Relaxed structures from a DFT study of Na on Ga's site at the threading screw (c-type) dislocation in GaN (P63mc)

They can include metastable forms and reference structures, such as a clean host or a free molecule. Learned potentials proposed many of the starting structures, and made any amorphous part.

The defect in the dipole's cell (Ga335N336Na), relaxed in r2SCAN:
672
Lattice="17.5781 -19.2567 2.5678 20.6375 19.2567 -2.5087 0 0 10.3674" pbc="T T T"
N 15.379 13.297 -1.411
N 16.968 10.531 -1.348
N 23.315 10.56 -1.297
N 24.893 13.33 -1.289
N 20.141 10.55 -1.245
N 18.542 13.314 -1.2
N 21.718 13.324 -1.165
N 20.105 16.087 -0.96
N 23.285 16.095 -0.996
Ga 13.752 8.692 -0.926
Ga 26.528 8.729 -0.866
Ga 15.347 11.449 -0.814
Ga 15.348 5.945 -0.663
Ga 16.945 8.699 -0.689
Ga 23.336 8.725 -0.656
Ga 24.926 11.478 -0.725
Ga 24.938 5.983 -0.649
Ga 20.14 8.715 -0.596
Ga 18.536 11.459 -0.626
Ga 21.732 11.47 -0.597
Ga 16.928 14.215 -0.591
Ga 18.548 5.96 -0.508
Ga 21.743 5.975 -0.502
Ga 20.123 14.216 -0.47
Ga 23.317 14.224 -0.512
N 4.25 3.239 -0.256
Ga 16.96 3.211 -0.327
Ga 20.155 3.223 -0.273
Ga 23.345 3.24 -0.328
Ga 18.505 16.968 -0.262
Ga 21.694 16.968 -0.234
N 32.972 3.341 -0.055
Ga 12.197 0.462 0.018
Ga 15.388 0.468 -0.008
Ga 18.576 0.471 0.006
Ga 21.755 0.482 0.018
Ga 24.911 0.515 -0.008
N 7.494 3.227 0.055
N 9.26 0.389 0.232
Ga 2.633 2.287 0.226
Ga 5.826 2.284 0.349
Ga 23.387 -2.267 0.382
Ga 34.461 2.307 0.371
N 28.254 -3.173 0.47
Ga 13.826 -2.28 0.482
Na 31.411 1.889 0.489
N 9.052 5.944 0.496
N 31.229 5.984 0.509
Ga 26.574 -2.25 0.617
N 10.62 8.696 0.687
Ga 24.979 -5.023 0.777
N 8.944 -3.141 0.778
N 10.739 3.21 0.803
N 29.563 3.232 0.843
Ga 32.889 5.019 0.834
N 29.656 8.743 0.759
N 7.427 -5.92 0.925
Ga 12.243 -5.017 0.911
Ga 10.631 -2.24 0.939
Ga 9.049 2.383 0.868
Ga 7.391 5.027 0.868
N 12.223 5.939 0.965
N 28.063 5.985 0.976
N 13.794 8.691 1.03
Ga 26.565 -7.795 1.072
N 31.372 -3.166 1.113
Ga 8.984 7.772 1.143
N 26.484 8.74 1.088
N 15.391 11.436 1.139
Ga 10.65 -7.762 1.151
Ga 28.152 -5.013 1.174
N 24.897 11.5 1.23
N 5.808 -3.161 1.315
N 15.376 5.916 1.294
N 24.913 5.953 1.305
N 16.967 8.683 1.265
N 23.318 8.72 1.298
N 18.554 11.461 1.327
Ga 29.739 -7.799 1.432
Ga 9.06 -4.979 1.367
N 13.803 3.135 1.434
N 26.503 3.169 1.385
Ga 10.582 5.019 1.385
Ga 29.718 5.046 1.393
N 18.558 5.93 1.447
N 20.143 8.703 1.357
N 21.726 11.479 1.356
N 16.974 14.224 1.361
N 23.305 14.254 1.443
Ga 7.477 -7.765 1.509
N 34.503 -3.159 1.496
Ga 29.754 -2.205 1.54
N 21.738 5.944 1.453
Ga 12.164 7.78 1.528
N 20.136 14.237 1.483
N 16.978 3.163 1.63
N 23.343 3.18 1.628
Ga 28.115 7.819 1.576
Ga 13.758 10.529 1.634
Ga 31.328 -5.039 1.659
N 7.157 -0.369 1.661
N 28.283 0.37 1.693
N 20.162 3.177 1.683
Ga 26.521 10.574 1.729
N 18.545 16.999 1.691
N 21.708 17.003 1.72
Ga 5.872 -5.027 1.787
N 1.007 -0.406 1.844
N 4.155 -0.389 1.801
N 32.809 -0.319 1.833
Ga 15.349 7.778 1.833
Ga 15.37 13.251 1.821
Ga 7.391 -2.25 1.888
N 36.038 -0.399 1.899
N 15.417 0.395 1.947
Ga 28.163 2.324 1.913
Ga 13.754 5.024 1.863
Ga 26.543 5.06 1.856
Ga 24.935 7.813 1.867
Ga 16.952 10.523 1.882
Ga 23.334 10.561 1.932
Ga 24.925 13.322 1.938
N 29.565 -0.268 2.042
N 12.251 0.29 1.973
N 18.595 0.418 1.962
N 21.784 0.424 1.974
N 24.991 0.411 1.953
Ga 12.231 2.219 2.05
Ga 18.548 7.788 1.995
Ga 21.743 7.804 2.008
Ga 20.141 10.545 1.985
Ga 18.542 13.285 2.026
Ga 32.888 -2.261 2.122
Ga 16.954 5.039 2.095
Ga 23.346 5.059 2.1
Ga 21.731 13.303 2.064
N 18.62 -16.023 2.244
Ga 4.241 -2.277 2.184
N 2.612 2.352 2.182
Ga 20.151 5.05 2.167
Ga 23.316 16.06 2.231
N 15.438 -16.03 2.299
N 17.019 -2.334 2.278
N 20.212 -2.324 2.261
N 23.415 -2.325 2.339
Ga 8.801 0.344 2.307
Ga 15.384 2.288 2.315
Ga 24.952 2.315 2.302
N 5.801 2.379 2.299
N 34.398 2.366 2.349
Ga 20.122 16.045 2.267
N 13.838 -2.357 2.434
Ga 18.569 2.3 2.398
Ga 21.759 2.309 2.402
N 17.005 -13.282 2.498
N 20.212 -13.284 2.505
N 18.616 -5.066 2.483
N 21.813 -5.064 2.53
N 18.61 -10.545 2.603
N 17.015 -7.803 2.629
N 20.214 -7.806 2.613
N 15.42 -5.074 2.585
N 26.647 -2.347 2.591
Ga 2.589 0.463 2.582
Ga 5.709 0.474 2.581
N 23.424 -13.293 2.686
N 13.81 -13.24 2.657
N 15.412 -10.53 2.684
N 21.815 -10.548 2.679
N 23.413 -7.805 2.749
N 25.009 -5.056 2.731
Ga 17.008 -0.451 2.7
Ga 20.187 -0.445 2.703
Ga 23.376 -0.436 2.729
Ga 34.448 0.467 2.655
Ga 37.635 0.457 2.654
Ga 31.297 0.622 2.687
Ga 17.027 -16.975 2.795
N 13.813 -7.805 2.799
Ga 13.846 -0.457 2.752
Ga 26.575 -0.438 2.754
N 8.963 2.271 2.825
N 31.063 2.504 2.841
N 7.42 5.057 2.821
N 32.832 5.113 2.811
N 25.015 -10.558 2.91
N 12.2 -10.52 2.92
N 12.231 -5.084 2.864
N 10.678 -2.418 2.898
N 26.6 -7.81 3.027
Ga 18.617 -3.199 2.977
Ga 21.802 -3.192 3.012
Ga 4.195 3.21 2.971
Ga 15.412 -14.22 3.112
Ga 18.604 -14.221 3.053
Ga 21.79 -14.223 3.142
N 10.607 -7.76 3.107
N 28.199 -5.077 3.129
Ga 15.444 -3.206 3.067
Ga 10.714 -0.532 3.105
N 9.03 7.761 3.101
Ga 17.014 -11.467 3.234
Ga 20.199 -11.467 3.235
Ga 17.029 -5.955 3.204
Ga 20.207 -5.953 3.179
Ga 24.996 -3.176 3.182
Ga 32.81 3.246 3.215
Ga 15.434 -8.707 3.344
Ga 18.613 -8.711 3.254
Ga 21.794 -8.711 3.318
Ga 23.387 -5.949 3.305
N 9.007 -4.985 3.328
Ga 7.373 3.176 3.267
N 10.627 4.968 3.347
Ga 23.381 -11.473 3.397
Ga 13.835 -11.446 3.391
N 29.785 -7.808 3.389
Ga 13.853 -5.966 3.387
Ga 12.301 -3.235 3.366
N 29.609 5.075 3.352
Ga 24.971 -8.721 3.53
N 7.431 -7.747 3.466
N 29.919 -2.484 3.476
N 12.205 7.747 3.487
N 28.062 7.815 3.534
Ga 12.239 -8.693 3.578
Ga 26.553 -5.965 3.593
N 31.415 -5.091 3.609
N 13.792 10.52 3.59
Ga 10.656 -11.457 3.7
Ga 10.654 -5.925 3.732
N 5.841 -4.976 3.745
Ga 28.185 -3.252 3.689
Ga 8.977 5.918 3.72
Ga 31.28 5.972 3.73
N 26.485 10.573 3.684
N 7.425 -2.169 3.847
N 13.799 4.983 3.821
N 26.468 5.043 3.815
N 15.38 7.759 3.788
N 24.899 7.804 3.822
N 16.968 10.529 3.836
N 15.378 13.292 3.773
Ga 9.064 -8.684 3.915
Ga 28.15 -8.723 3.859
N 27.953 2.252 3.859
N 18.557 7.776 3.948
Ga 10.571 8.689 3.914
N 20.142 10.547 3.938
N 23.314 10.562 3.886
N 24.892 13.332 3.894
Ga 29.751 -5.978 4.015
Ga 9.076 -3.16 3.982
N 12.243 2.177 3.994
Ga 10.563 3.134 3.995
Ga 29.608 3.256 3.984
N 16.972 5.01 4.05
N 21.73 7.792 3.961
Ga 29.702 8.735 3.985
N 18.549 13.304 3.98
N 21.72 13.322 4.019
N 32.985 -2.26 4.064
N 4.249 -2.231 4.14
Ga 29.725 -0.701 4.128
N 20.146 5.025 4.12
N 23.312 5.038 4.053
Ga 7.475 -5.924 4.152
Ga 12.154 5.926 4.192
Ga 28.104 5.999 4.211
N 20.111 16.082 4.223
N 23.287 16.094 4.188
N 15.386 2.247 4.269
N 24.876 2.28 4.256
Ga 13.751 8.691 4.258
Ga 26.519 8.741 4.318
Ga 31.398 -3.31 4.368
N 18.564 2.265 4.352
N 21.732 2.274 4.356
Ga 15.347 11.445 4.37
Ga 5.891 -3.172 4.54
N 2.638 0.502 4.535
N 5.843 0.535 4.513
Ga 15.347 5.945 4.521
Ga 24.925 5.989 4.532
Ga 16.944 8.698 4.495
Ga 23.331 8.728 4.528
Ga 24.923 11.482 4.459
N 31.303 0.428 4.642
N 34.493 0.493 4.61
N 37.666 0.494 4.608
Ga 26.5 3.256 4.615
Ga 20.139 8.714 4.587
Ga 18.538 11.454 4.557
Ga 21.731 11.47 4.586
Ga 16.937 14.198 4.59
Ga 34.524 -3.229 4.714
N 13.778 -0.505 4.708
N 16.98 -0.488 4.654
N 20.161 -0.482 4.657
N 23.315 -0.482 4.682
N 26.397 -0.488 4.709
Ga 13.744 3.197 4.657
Ga 18.545 5.961 4.676
Ga 21.737 5.977 4.682
Ga 20.125 14.212 4.713
Ga 23.317 14.224 4.672
N 16.991 -16.914 4.754
N 18.6 -3.224 4.932
Ga 7.501 -0.402 4.9
Ga 27.995 0.524 4.929
N 4.245 3.238 4.928
Ga 16.956 3.212 4.857
Ga 20.146 3.224 4.911
Ga 23.324 3.244 4.856
Ga 18.511 16.956 4.923
Ga 21.697 16.966 4.949
N 18.599 -14.174 5.008
N 15.394 -3.227 5.024
N 21.802 -3.225 4.968
Ga 32.902 -0.497 5.037
Ga 4.25 -0.448 5.035
N 15.396 -14.173 5.071
N 21.797 -14.169 5.095
N 20.21 -5.964 5.133
N 25.005 -3.228 5.141
Ga 1.047 -0.458 5.072
Ga 36.076 -0.468 5.127
N 10.462 -0.403 5.086
N 17.003 -11.438 5.188
N 20.205 -11.439 5.188
N 18.608 -8.702 5.207
N 17.006 -5.962 5.158
Ga 12.196 0.462 5.202
Ga 15.385 0.468 5.175
Ga 18.569 0.471 5.19
Ga 21.738 0.482 5.2
Ga 24.875 0.512 5.181
N 7.492 3.226 5.238
N 32.81 3.234 5.197
N 13.803 -11.424 5.347
N 15.405 -8.695 5.298
N 21.812 -8.708 5.272
N 13.796 -5.954 5.343
N 23.414 -5.97 5.261
N 12.166 -3.199 5.329
N 23.407 -11.454 5.351
N 9.259 0.389 5.416
Ga 2.627 2.288 5.409
Ga 15.392 -16.051 5.521
Ga 18.59 -16.05 5.472
N 12.198 -8.688 5.535
N 25.01 -8.728 5.486
Ga 17.007 -2.281 5.507
Ga 20.193 -2.279 5.488
Ga 5.823 2.285 5.533
Ga 34.461 2.273 5.547
N 26.606 -5.977 5.551
N 28.217 -3.208 5.644
Ga 23.375 -2.268 5.563
Ga 17.004 -13.301 5.725
Ga 20.188 -13.298 5.734
N 10.603 -11.441 5.659
N 10.589 -5.925 5.692
Ga 18.61 -5.033 5.714
Ga 13.824 -2.279 5.666
N 9.05 5.942 5.68
N 31.22 5.98 5.687
Ga 18.604 -10.545 5.833
N 28.196 -8.737 5.816
Ga 20.202 -7.79 5.843
Ga 15.426 -5.033 5.816
Ga 21.794 -5.033 5.759
Ga 26.545 -2.255 5.785
Ga 13.827 -13.288 5.874
Ga 23.372 -13.308 5.912
Ga 15.424 -10.539 5.915
Ga 21.789 -10.548 5.908
N 9.017 -8.686 5.872
Ga 17.019 -7.787 5.861
Ga 31.282 2.29 5.9
N 29.591 3.215 5.927
N 10.618 8.691 5.87
N 29.655 8.74 5.942
Ga 13.833 -7.783 6.03
Ga 23.385 -7.795 5.978
N 29.788 -5.966 5.973
Ga 24.971 -5.031 5.959
N 8.944 -3.139 5.961
N 10.738 3.209 5.986
Ga 32.876 5.047 6.037
Ga 24.974 -10.565 6.137
Ga 12.239 -10.531 6.147
N 7.426 -5.918 6.109
Ga 12.242 -5.016 6.095
Ga 10.631 -2.24 6.122
Ga 9.048 2.383 6.052
Ga 7.39 5.026 6.051
N 12.222 5.937 6.149
N 28.074 5.968 6.169
N 13.794 8.687 6.214
Ga 10.649 -7.76 6.334
Ga 26.56 -7.803 6.254
N 31.371 -3.175 6.297
Ga 8.982 7.769 6.326
N 26.488 8.734 6.274
N 15.392 11.427 6.323
Ga 28.135 -5.039 6.352
N 16.968 8.679 6.449
N 24.899 11.498 6.414
N 5.809 -3.16 6.498
N 15.375 5.915 6.478
N 24.913 5.952 6.489
N 20.144 8.7 6.541
N 23.319 8.719 6.482
N 18.558 11.452 6.51
N 21.727 11.478 6.54
N 16.984 14.195 6.543
Ga 29.738 -7.804 6.616
Ga 9.06 -4.978 6.551
N 13.803 3.134 6.618
N 26.519 3.167 6.579
Ga 10.582 5.018 6.569
Ga 29.724 5.035 6.568
N 18.558 5.929 6.631
N 21.738 5.944 6.637
N 23.307 14.253 6.627
Ga 7.476 -7.762 6.693
N 34.523 -3.187 6.668
Ga 29.683 -2.273 6.661
Ga 12.164 7.778 6.712
N 20.137 14.234 6.667
Ga 31.324 -5.047 6.846
N 7.159 -0.369 6.845
N 16.977 3.163 6.814
N 23.342 3.183 6.813
Ga 28.12 7.813 6.762
Ga 13.757 10.525 6.818
N 28.188 0.384 6.903
N 20.161 3.177 6.868
Ga 26.523 10.571 6.913
N 18.541 16.989 6.877
N 21.708 17.001 6.903
Ga 5.872 -5.026 6.971
N 1.016 -0.409 7.028
N 4.158 -0.389 6.985
N 32.892 -0.404 6.993
Ga 13.753 5.023 7.047
Ga 26.541 5.059 7.04
Ga 15.349 7.776 7.017
Ga 15.371 13.242 7.003
Ga 7.392 -2.25 7.072
N 36.06 -0.414 7.086
N 15.415 0.395 7.131
N 18.591 0.419 7.146
N 24.962 0.416 7.143
Ga 28.177 2.327 7.093
Ga 24.936 7.811 7.051
Ga 16.954 10.519 7.066
Ga 23.336 10.56 7.116
Ga 24.926 13.321 7.122
N 29.437 -0.318 7.234
N 12.25 0.289 7.158
N 21.774 0.425 7.158
Ga 12.23 2.218 7.234
Ga 18.549 7.786 7.179
Ga 21.744 7.802 7.192
Ga 20.144 10.541 7.169
Ga 18.549 13.273 7.212
Ga 21.733 13.302 7.248
Ga 32.911 -2.313 7.296
Ga 16.954 5.039 7.28
Ga 23.346 5.06 7.285
N 18.608 -16.021 7.427
Ga 4.243 -2.277 7.368
N 20.207 -2.325 7.445
N 2.618 2.351 7.365
Ga 20.151 5.05 7.351
Ga 23.316 16.059 7.415
N 15.398 -16.019 7.476
N 17.017 -2.334 7.462
N 23.404 -2.324 7.522
Ga 8.802 0.344 7.49
Ga 15.383 2.287 7.499
Ga 24.951 2.318 7.483
N 34.46 2.342 7.5
N 5.803 2.38 7.482
Ga 20.122 16.043 7.45
N 13.837 -2.358 7.618
Ga 18.568 2.3 7.582
Ga 21.758 2.309 7.586
N 16.999 -13.285 7.681
N 20.209 -13.285 7.689
N 18.613 -5.068 7.667
N 21.808 -5.065 7.713
N 13.793 -13.275 7.831
N 18.607 -10.547 7.786
N 17.011 -7.807 7.814
N 20.211 -7.807 7.797
N 15.419 -5.076 7.769
N 26.623 -2.347 7.766
Ga 34.472 0.447 7.845
Ga 2.593 0.462 7.766
Ga 5.711 0.474 7.765
Ga 31.356 0.461 7.804
Ga 37.646 0.454 7.837
N 23.422 -13.296 7.869
N 15.405 -10.543 7.869
N 21.813 -10.55 7.863
N 23.409 -7.808 7.933
N 25 -5.06 7.916
Ga 13.845 -0.457 7.936
Ga 17.006 -0.452 7.884
Ga 20.183 -0.445 7.887
Ga 23.364 -0.435 7.914
Ga 26.55 -0.434 7.913
N 31.282 2.357 7.915
Ga 17.01 -16.97 7.974
N 13.812 -7.808 7.983
N 12.231 -5.085 8.047
N 8.964 2.271 8.008
N 7.42 5.058 8.005
N 32.844 5.114 7.971
N 25.011 -10.564 8.093
N 12.198 -10.528 8.104
N 10.677 -2.419 8.082
Ga 18.601 -14.221 8.238
N 26.591 -7.826 8.209
Ga 18.614 -3.2 8.161
Ga 21.796 -3.194 8.195
Ga 4.199 3.211 8.154
Ga 15.413 -14.221 8.306
Ga 21.787 -14.224 8.326
N 10.608 -7.763 8.291
N 28.17 -5.12 8.309
Ga 15.443 -3.207 8.251
Ga 10.714 -0.533 8.289
N 9.03 7.762 8.285
Ga 17.013 -11.469 8.418
Ga 20.197 -11.468 8.419
Ga 18.611 -8.713 8.438
Ga 17.026 -5.958 8.388
Ga 20.204 -5.954 8.363
Ga 24.982 -3.178 8.363
Ga 32.927 3.233 8.433
Ga 15.43 -8.714 8.527
Ga 21.792 -8.713 8.502
Ga 23.381 -5.951 8.488
N 9.008 -4.986 8.512
Ga 12.301 -3.236 8.55
Ga 7.375 3.177 8.451
N 10.628 4.968 8.531
N 29.657 5.005 8.535
Ga 13.829 -11.46 8.575
Ga 23.378 -11.477 8.581
N 29.782 -7.818 8.572
Ga 13.852 -5.969 8.571
N 29.853 -2.625 8.58
Ga 24.964 -8.729 8.715
N 7.432 -7.749 8.65
N 12.206 7.748 8.671
N 28.076 7.791 8.717
Ga 12.239 -8.697 8.762
Ga 26.532 -5.988 8.781
N 31.41 -5.116 8.793
N 13.792 10.523 8.774
Ga 10.653 -11.457 8.887
Ga 10.654 -5.927 8.916
N 5.842 -4.977 8.929
Ga 28.123 -3.305 8.869
Ga 8.978 5.92 8.904
Ga 31.307 5.958 8.92
N 26.489 10.565 8.868
Ga 28.146 -8.729 9.042
N 7.425 -2.169 9.031
N 13.8 4.983 9.005
N 26.486 5.032 8.994
N 15.381 7.759 8.972
N 24.905 7.797 9.006
Ga 9.063 -8.687 9.1
N 28.066 2.268 9.068
N 18.559 7.776 9.132
N 21.732 7.791 9.145
Ga 10.572 8.691 9.098
Ga 29.742 -5.99 9.198
Ga 9.076 -3.161 9.166
N 33.001 -2.351 9.235
Ga 29.679 -0.868 9.183
N 12.245 2.177 9.179
Ga 10.565 3.134 9.179
Ga 29.765 3.204 9.23
N 16.974 5.01 9.234
N 23.322 5.035 9.238
Ga 29.707 8.728 9.171
Ga 7.476 -5.925 9.336
N 4.249 -2.232 9.323
N 20.151 5.024 9.305
N 24.912 2.281 9.435
Ga 12.155 5.926 9.376
Ga 28.131 5.969 9.393
Ga 31.377 -3.329 9.541
N 15.389 2.247 9.453
N 18.57 2.265 9.536
N 21.748 2.274 9.54
N 31.233 0.004 9.628
Ga 5.891 -3.173 9.723
N 2.635 0.5 9.719
N 5.843 0.534 9.697
N 16.985 -0.487 9.839
N 20.173 -0.48 9.842
N 34.446 0.471 9.801
N 37.657 0.487 9.792
Ga 13.746 3.197 9.841
Ga 26.538 3.256 9.8
N 17.009 -16.917 9.93
Ga 34.535 -3.265 9.903
N 13.78 -0.505 9.892
N 23.344 -0.478 9.869
N 26.473 -0.466 9.881
N 18.604 -3.223 10.116
Ga 7.501 -0.403 10.084
Ga 28.039 0.576 10.117
N 18.601 -14.173 10.192
N 15.395 -3.227 10.208
N 21.811 -3.221 10.152
Ga 32.884 -0.595 10.212
Ga 4.249 -0.449 10.218
N 15.401 -14.176 10.261
N 21.798 -14.168 10.279
N 17.007 -5.961 10.341
N 20.214 -5.962 10.317
N 25.026 -3.215 10.326
Ga 1.042 -0.461 10.255
Ga 36.057 -0.469 10.306
N 10.462 -0.403 10.27
N 17.005 -11.438 10.372
N 20.207 -11.438 10.372
N 18.61 -8.701 10.391
N 23.42 -5.965 10.445
N 23.408 -11.453 10.535
N 13.806 -11.427 10.527
N 15.406 -8.695 10.481
N 21.814 -8.706 10.456
N 13.796 -5.955 10.527
N 12.167 -3.2 10.513
Ga 15.421 -16.059 10.711
Ga 18.6 -16.05 10.655
N 12.198 -8.691 10.718
N 25.013 -8.724 10.672
N 26.617 -5.965 10.741
Ga 17.01 -2.281 10.691
Ga 20.199 -2.278 10.673
N 10.607 -11.452 10.843
Ga 17.007 -13.3 10.912
Ga 20.19 -13.297 10.918
N 10.589 -5.927 10.875
Ga 18.612 -5.032 10.897
Ga 21.798 -5.031 10.943
Ga 18.605 -10.544 11.017
N 28.197 -8.734 11
Ga 17.019 -7.786 11.044
Ga 20.203 -7.788 11.027
Ga 15.427 -5.033 10.999
Ga 13.829 -13.289 11.073
Ga 23.373 -13.306 11.096
Ga 15.425 -10.538 11.099
Ga 21.79 -10.546 11.092
N 9.019 -8.692 11.056
Ga 13.833 -7.784 11.213
Ga 23.388 -7.791 11.162
N 29.791 -5.962 11.156
Ga 24.976 -10.562 11.322
Ga 12.242 -10.535 11.332
